Relaxed structures: Pnma Co2Si(101) on Pnma Sr2Si(001)

4 cells of Co2Si(101) on 3 of Sr2Si(001), with [10-1] along [100]; the film is strained by +5.0% and −4.5% in the plane and +0.5% along its normal. The learned potential PET-MAD placed the film on the substrate, for up to three pairs of terminations. DFT then relaxed up to 6 Å on each side of the interface, with the rest of the substrate held and the rest of the film rigid, and the same atoms of each slab alone.

The interface (96 Co, 78 Si and 60 Sr atoms), relaxed in r2SCAN+rVV10:
234
Lattice="0 8.0908 0 -15.3613 0 0 0 0 48" pbc="T T F"
Sr -11.52 3.73 6.709
Sr -6.4 3.73 6.709
Sr -1.279 3.73 6.709
Sr -14.088 7.057 7.341
Sr -8.968 7.057 7.341
Sr -3.848 7.057 7.341
Si -14.083 2.076 7.489
Si -8.962 2.076 7.489
Si -3.842 2.076 7.489
Sr -11.523 1.156 9.076
Sr -6.403 1.156 9.076
Sr -1.282 1.156 9.076
Si -11.527 6.065 9.13
Si -6.407 6.065 9.13
Si -1.286 6.065 9.13
Sr -14.083 4.011 9.921
Sr -8.963 4.011 9.921
Sr -3.842 4.011 9.921
Sr -14.078 8.001 11.373
Sr -8.957 8.001 11.373
Sr -3.837 8.001 11.373
Si -11.521 2.051 12.081
Si -6.401 2.051 12.081
Si -1.28 2.051 12.081
Sr -11.521 5.275 12.318
Sr -6.401 5.275 12.318
Sr -1.28 5.275 12.318
Sr -14.081 2.816 13.807
Sr -8.961 2.816 13.807
Sr -3.84 2.816 13.807
Si -14.081 6.04 14.044
Si -8.961 6.04 14.044
Si -3.84 6.04 14.044
Sr -11.521 0.155 14.739
Sr -6.401 0.155 14.739
Sr -1.28 0.155 14.739
Sr -11.521 4.2 16.166
Sr -6.401 4.2 16.166
Sr -1.28 4.2 16.166
Si -14.081 1.994 16.861
Si -8.961 1.994 16.861
Si -3.84 1.994 16.861
Sr -14.081 6.861 17.098
Sr -8.961 6.861 17.098
Sr -3.84 6.861 17.098
Sr -11.521 1.23 18.587
Sr -6.401 1.23 18.587
Sr -1.28 1.23 18.587
Si -11.521 6.096 18.824
Si -6.401 6.096 18.824
Si -1.28 6.096 18.824
Sr -14.081 3.891 19.519
Sr -8.961 3.891 19.519
Sr -3.84 3.891 19.519
Sr -14.081 7.936 20.946
Sr -8.961 7.936 20.946
Sr -3.84 7.936 20.946
Si -11.521 2.051 21.641
Si -6.401 2.051 21.641
Si -1.28 2.051 21.641
Sr -11.521 5.275 21.878
Sr -6.401 5.275 21.878
Sr -1.28 5.275 21.878
Sr -14.081 2.816 23.366
Sr -8.961 2.816 23.366
Sr -3.84 2.816 23.366
Si -14.081 6.04 23.604
Si -8.961 6.04 23.604
Si -3.84 6.04 23.604
Sr -11.744 0.19 24.382
Sr -6.178 0.191 24.382
Sr -1.28 0.183 24.449
Sr -11.65 4.299 25.527
Sr -6.271 4.299 25.526
Sr -1.279 4.327 25.674
Si -8.963 1.945 26.241
Si -14.093 1.908 26.336
Si -3.832 1.908 26.337
Sr -8.96 6.926 26.542
Sr -14.302 7.203 27.825
Sr -3.619 7.203 27.826
Sr -11.128 1.047 28.313
Sr -6.792 1.048 28.312
Sr -1.281 2.119 28.516
Si -11.328 6.153 28.55
Sr -8.96 3.906 28.645
Si -6.595 6.156 28.553
Sr -13.181 3.585 28.787
Sr -4.742 3.587 28.789
Si -1.279 5.347 28.995
Si -10.935 5.023 30.586
Si -6.986 5.022 30.587
Si -14.743 5.262 30.552
Si -3.176 5.26 30.552
Co -12.742 6.757 30.58
Co -8.957 6.849 30.583
Co -5.177 6.757 30.58
Co -1.279 6.963 30.685
Si -14.682 0.107 30.986
Si -3.238 0.107 30.986
Co -8.96 1.4 31.018
Co -12.758 1.277 31.087
Co -5.162 1.277 31.087
Co -10.898 2.824 31.05
Co -7.023 2.823 31.05
Co -14.74 2.888 31.133
Co -3.18 2.888 31.133
Si -10.837 0.036 31.176
Si -7.082 0.037 31.175
Co -1.279 1.298 31.227
Co -1.279 4.57 31.532
Co -8.961 4.568 31.627
Co -12.855 4.592 31.696
Co -5.066 4.593 31.697
Co -10.875 6.245 32.463
Co -7.045 6.246 32.464
Co -14.703 6.34 32.476
Co -3.217 6.339 32.475
Si -12.819 2.654 32.818
Si -8.96 2.658 32.838
Si -5.101 2.654 32.818
Si -1.279 2.722 32.882
Co -12.771 7.831 32.931
Co -8.96 7.835 32.897
Co -5.149 7.831 32.931
Co -14.723 1.376 32.98
Co -10.887 1.411 33.021
Co -7.033 1.41 33.021
Co -3.197 1.376 32.98
Co -1.28 7.813 32.999
Co -10.886 3.918 33.216
Co -7.034 3.918 33.216
Co -14.74 3.961 33.234
Co -3.18 3.961 33.234
Si -8.96 5.634 33.593
Si -1.279 5.604 33.555
Si -12.799 5.657 33.63
Si -5.121 5.657 33.63
Si -10.873 7.745 34.383
Si -7.047 7.745 34.383
Si -14.714 7.761 34.404
Si -3.206 7.761 34.403
Co -12.815 1.35 34.727
Co -8.96 1.342 34.73
Co -5.105 1.35 34.727
Co -1.279 1.355 34.744
Co -12.805 3.858 34.996
Co -8.96 3.854 34.993
Co -5.116 3.858 34.996
Co -1.279 3.871 35.015
Co -10.875 5.545 34.979
Co -7.045 5.545 34.979
Co -14.723 5.562 34.984
Co -3.197 5.562 34.984
Si -14.723 2.616 35.131
Si -10.885 2.616 35.143
Si -7.035 2.616 35.143
Si -3.197 2.616 35.131
Co -12.791 7.133 35.508
Co -8.96 7.129 35.498
Co -5.129 7.133 35.508
Co -1.28 7.126 35.514
Co -14.72 0.726 36.405
Co -10.88 0.726 36.405
Co -7.04 0.726 36.405
Co -3.199 0.726 36.405
Si -12.8 5.265 36.812
Si -8.959 5.265 36.812
Si -5.119 5.265 36.812
Si -1.279 5.265 36.812
Co -14.72 4.021 36.922
Co -10.88 4.021 36.922
Co -7.04 4.021 36.922
Co -3.199 4.021 36.922
Co -12.801 2.323 36.965
Co -8.961 2.323 36.965
Co -5.12 2.323 36.965
Co -1.28 2.323 36.965
Co -14.721 6.524 37.189
Co -10.881 6.524 37.189
Co -7.04 6.524 37.189
Co -3.2 6.524 37.189
Si -12.8 0.129 37.51
Si -8.96 0.129 37.51
Si -5.119 0.129 37.51
Si -1.279 0.129 37.51
Si -14.72 2.287 38.355
Si -10.88 2.287 38.355
Si -7.039 2.287 38.355
Si -3.199 2.287 38.355
Co -12.799 3.961 38.731
Co -8.959 3.961 38.731
Co -5.119 3.961 38.731
Co -1.278 3.961 38.731
Co -14.719 0.06 38.924
Co -10.879 0.06 38.924
Co -7.038 0.06 38.924
Co -3.198 0.06 38.924
Co -12.8 6.501 38.941
Co -8.96 6.501 38.941
Co -5.12 6.501 38.941
Co -1.279 6.501 38.941
Si -14.719 5.204 39.048
Si -10.879 5.204 39.048
Si -7.039 5.204 39.048
Si -3.198 5.204 39.048
Co -12.799 1.557 39.434
Co -8.959 1.557 39.434
Co -5.119 1.557 39.434
Co -1.278 1.557 39.434
Co -14.721 3.363 40.377
Co -10.881 3.363 40.377
Co -7.041 3.363 40.377
Co -3.2 3.363 40.377
Co -12.801 5.041 40.84
Co -8.961 5.041 40.84
Co -5.12 5.041 40.84
Co -1.28 5.041 40.84
Co -14.72 6.576 40.766
Co -10.879 6.576 40.766
Co -7.039 6.576 40.766
Co -3.199 6.576 40.766
Si -12.8 7.782 40.91
Si -8.959 7.782 40.91
Si -5.119 7.782 40.91
Si -1.279 7.782 40.91
Co -14.722 1.05 41.043
Co -10.881 1.05 41.043
Co -7.041 1.05 41.043
Co -3.201 1.05 41.043
Si -12.801 2.752 41.329
Si -8.961 2.752 41.329
Si -5.12 2.752 41.329
Si -1.28 2.752 41.329

The strained slab of Pnma Co2Si(101) alone (96 Co and 48 Si atoms), relaxed in r2SCAN+rVV10:
144
Lattice="0 8.0908 0 -15.3613 0 0 0 0 24" pbc="T T F"
Si -14.721 5.151 6.625
Si -10.881 5.151 6.625
Si -7.041 5.151 6.625
Si -3.2 5.151 6.625
Co -12.8 6.86 6.908
Co -8.96 6.86 6.908
Co -5.12 6.86 6.908
Co -1.279 6.86 6.908
Si -14.721 0.113 7.005
Si -10.881 0.113 7.005
Si -7.04 0.113 7.005
Si -3.2 0.113 7.005
Co -14.721 2.863 7.11
Co -10.881 2.863 7.11
Co -7.041 2.863 7.11
Co -3.2 2.863 7.11
Co -12.801 1.334 7.168
Co -8.96 1.334 7.168
Co -5.12 1.334 7.168
Co -1.28 1.334 7.168
Co -12.801 4.561 7.581
Co -8.961 4.561 7.581
Co -5.12 4.561 7.581
Co -1.28 4.561 7.581
Co -14.721 6.34 8.538
Co -10.88 6.34 8.538
Co -7.04 6.34 8.538
Co -3.2 6.34 8.538
Si -12.801 2.693 8.88
Si -8.96 2.693 8.88
Si -5.12 2.693 8.88
Si -1.28 2.693 8.88
Co -14.721 1.41 9.025
Co -10.88 1.41 9.025
Co -7.04 1.41 9.025
Co -3.2 1.41 9.025
Co -12.801 7.855 9.023
Co -8.96 7.855 9.023
Co -5.12 7.855 9.023
Co -1.28 7.855 9.023
Co -14.721 3.961 9.226
Co -10.881 3.961 9.226
Co -7.04 3.961 9.226
Co -3.2 3.961 9.226
Si -12.801 5.618 9.59
Si -8.96 5.618 9.59
Si -5.12 5.618 9.59
Si -1.28 5.618 9.59
Si -14.721 7.778 10.44
Si -10.88 7.778 10.44
Si -7.04 7.778 10.44
Si -3.2 7.778 10.44
Co -12.801 1.371 10.774
Co -8.96 1.371 10.774
Co -5.12 1.371 10.774
Co -1.28 1.371 10.774
Co -12.801 3.884 11.036
Co -8.96 3.884 11.036
Co -5.12 3.884 11.036
Co -1.28 3.884 11.036
Co -14.721 5.571 11.009
Co -10.88 5.571 11.009
Co -7.04 5.571 11.009
Co -3.2 5.571 11.009
Si -14.721 2.643 11.16
Si -10.88 2.643 11.16
Si -7.04 2.643 11.16
Si -3.2 2.643 11.16
Co -12.801 7.145 11.547
Co -8.96 7.145 11.547
Co -5.12 7.145 11.547
Co -1.28 7.145 11.547
Co -14.721 0.75 12.438
Co -10.88 0.75 12.438
Co -7.04 0.75 12.438
Co -3.2 0.75 12.438
Si -12.8 5.289 12.845
Si -8.96 5.289 12.845
Si -5.119 5.289 12.845
Si -1.279 5.289 12.845
Co -12.801 2.347 12.999
Co -8.961 2.347 12.999
Co -5.121 2.347 12.999
Co -1.28 2.347 12.999
Co -14.721 4.045 12.956
Co -10.881 4.045 12.956
Co -7.04 4.045 12.956
Co -3.2 4.045 12.956
Co -14.721 6.548 13.222
Co -10.881 6.548 13.222
Co -7.041 6.548 13.222
Co -3.2 6.548 13.222
Si -12.8 0.153 13.543
Si -8.96 0.153 13.543
Si -5.12 0.153 13.543
Si -1.279 0.153 13.543
Si -14.72 2.311 14.388
Si -10.88 2.311 14.388
Si -7.04 2.311 14.388
Si -3.199 2.311 14.388
Co -12.8 3.985 14.764
Co -8.959 3.985 14.764
Co -5.119 3.985 14.764
Co -1.279 3.985 14.764
Co -14.719 0.084 14.958
Co -10.879 0.084 14.958
Co -7.039 0.084 14.958
Co -3.198 0.084 14.958
Co -12.801 6.525 14.975
Co -8.96 6.525 14.975
Co -5.12 6.525 14.975
Co -1.28 6.525 14.975
Si -14.72 5.228 15.082
Si -10.879 5.228 15.082
Si -7.039 5.228 15.082
Si -3.199 5.228 15.082
Co -12.8 1.581 15.468
Co -8.959 1.581 15.468
Co -5.119 1.581 15.468
Co -1.279 1.581 15.468
Co -14.722 3.387 16.41
Co -10.881 3.387 16.41
Co -7.041 3.387 16.41
Co -3.201 3.387 16.41
Co -14.72 6.6 16.8
Co -10.88 6.6 16.8
Co -7.039 6.6 16.8
Co -3.199 6.6 16.8
Co -12.801 5.065 16.873
Co -8.961 5.065 16.873
Co -5.121 5.065 16.873
Co -1.28 5.065 16.873
Si -12.8 7.806 16.944
Si -8.96 7.806 16.944
Si -5.12 7.806 16.944
Si -1.279 7.806 16.944
Co -14.722 1.073 17.077
Co -10.882 1.073 17.077
Co -7.041 1.073 17.077
Co -3.201 1.073 17.077
Si -12.801 2.776 17.362
Si -8.961 2.776 17.362
Si -5.121 2.776 17.362
Si -1.28 2.776 17.362
